Relaxed structures: PdSe2

In PdSe2, one Pd atom in 16 was replaced by Be or Ca. All runs used one cell of 48 atoms, in which the atoms and the lattice relaxed.

PdSe2 (Pa-3), relaxed in optB88-vdW (CP2K):
{"group": "Pa-3", "cell": {"a": 6.321}, "sites": [["Pd", "4b", 0, 0, 0.5], ["Se", "8c", 0.1133, 0.1133, 0.1133]]}

Be substituting for Pd in PdSe2 (Pa-3), 1 in 16, relaxed in r2SCAN (our DFT code):
{"group": "R-3", "cell": {"a": 17.599, "c": 10.764}, "sites": [["Be", "3a", 0, 0, 0], ["Pd", "9e", 0, 0.5, 0], ["Pd", "18f", 0.0001, 0.249, 0.9973], ["Pd", "18f", 0.0819, 0.1657, 0.6681], ["Se", "6c", 0, 0, 0.3888], ["Se", "18f", 0.0007, 0.5003, 0.3895], ["Se", "18f", 0.009, 0.6298, 0.1309], ["Se", "18f", 0.009, 0.126, 0.1235], ["Se", "18f", 0.0362, 0.2123, 0.463], ["Se", "18f", 0.0471, 0.8442, 0.2034]]}

Be substituting for Pd in PdSe2 (Pa-3), 1 in 16, relaxed in PBEsol (our DFT code):
{"group": "R-3", "cell": {"a": 17.361, "c": 10.598}, "sites": [["Be", "3a", 0, 0, 0], ["Pd", "9e", 0, 0.5, 0], ["Pd", "18f", 0.0003, 0.249, 0.9978], ["Pd", "18f", 0.0822, 0.1657, 0.6686], ["Se", "6c", 0, 0, 0.3833], ["Se", "18f", 0.0008, 0.5, 0.3847], ["Se", "18f", 0.005, 0.1233, 0.1205], ["Se", "18f", 0.0061, 0.6284, 0.1286], ["Se", "18f", 0.0376, 0.211, 0.4618], ["Se", "18f", 0.0466, 0.8423, 0.2046]]}

Be substituting for Pd in PdSe2 (Pa-3), 1 in 16, relaxed in vdW-DF3-opt2 (Quantum ESPRESSO):
{"group": "R-3", "cell": {"a": 17.559, "c": 10.731}, "sites": [["Be", "3a", 0, 0, 0], ["Pd", "9e", 0, 0.5, 0], ["Pd", "18f", 0.0003, 0.249, 0.9977], ["Pd", "18f", 0.0823, 0.1657, 0.6686], ["Se", "6c", 0, 0, 0.3847], ["Se", "18f", 0.0008, 0.5, 0.3859], ["Se", "18f", 0.0059, 0.1236, 0.1208], ["Se", "18f", 0.0066, 0.6286, 0.1292], ["Se", "18f", 0.0374, 0.2113, 0.4622], ["Se", "18f", 0.0467, 0.8427, 0.2045]]}

Ca substituting for Pd in PdSe2 (Pa-3), 1 in 16, relaxed in r2SCAN (our DFT code):
{"group": "R-3", "cell": {"a": 17.79, "c": 10.858}, "sites": [["Ca", "3a", 0, 0, 0], ["Pd", "9e", 0, 0.5, 0], ["Pd", "18f", 0.0014, 0.7471, 0.0033], ["Pd", "18f", 0.0835, 0.1679, 0.6632], ["Se", "6c", 0, 0, 0.39], ["Se", "18f", 0.0008, 0.4997, 0.6099], ["Se", "18f", 0.0097, 0.1425, 0.1413], ["Se", "18f", 0.0123, 0.631, 0.1304], ["Se", "18f", 0.0378, 0.2126, 0.4655], ["Se", "18f", 0.0479, 0.8422, 0.2057]]}

Ca substituting for Pd in PdSe2 (Pa-3), 1 in 16, relaxed in PBEsol (our DFT code):
{"group": "R-3", "cell": {"a": 17.534, "c": 10.723}, "sites": [["Ca", "3a", 0, 0, 0], ["Pd", "9e", 0, 0.5, 0], ["Pd", "18f", 0.0012, 0.7461, 0.0044], ["Pd", "18f", 0.0834, 0.1679, 0.6636], ["Se", "6c", 0, 0, 0.3852], ["Se", "18f", 0.0009, 0.5004, 0.6142], ["Se", "18f", 0.0075, 0.1424, 0.1401], ["Se", "18f", 0.01, 0.6286, 0.1306], ["Se", "18f", 0.0394, 0.2112, 0.4632], ["Se", "18f", 0.0457, 0.8394, 0.2062]]}

Ca substituting for Pd in PdSe2 (Pa-3), 1 in 16, relaxed in vdW-DF3-opt2 (Quantum ESPRESSO):
{"group": "R-3", "cell": {"a": 17.738, "c": 10.841}, "sites": [["Ca", "3a", 0, 0, 0], ["Pd", "9e", 0, 0.5, 0], ["Pd", "18f", 0.0011, 0.7464, 0.0041], ["Pd", "18f", 0.0832, 0.1677, 0.6635], ["Se", "6c", 0, 0, 0.386], ["Se", "18f", 0.0007, 0.5002, 0.6134], ["Se", "18f", 0.0077, 0.1416, 0.1396], ["Se", "18f", 0.0103, 0.6291, 0.1305], ["Se", "18f", 0.039, 0.2115, 0.4636], ["Se", "18f", 0.0462, 0.8401, 0.2059]]}

Ca substituting for Pd in PdSe2 (Pa-3), 1 in 16, relaxed in optB88-vdW (CP2K):
{"group": "R-3", "cell": {"a": 18.01, "c": 11.002}, "sites": [["Ca", "3a", 0, 0, 0], ["Pd", "9e", 0, 0.5, 0], ["Pd", "18f", 0.001, 0.747, 0.0038], ["Pd", "18f", 0.0832, 0.1678, 0.6635], ["Se", "6c", 0, 0, 0.3867], ["Se", "18f", 0.0006, 0.5, 0.6129], ["Se", "18f", 0.0078, 0.1407, 0.1393], ["Se", "18f", 0.0103, 0.6295, 0.1305], ["Se", "18f", 0.0385, 0.2118, 0.4637], ["Se", "18f", 0.0462, 0.8406, 0.2057]]}
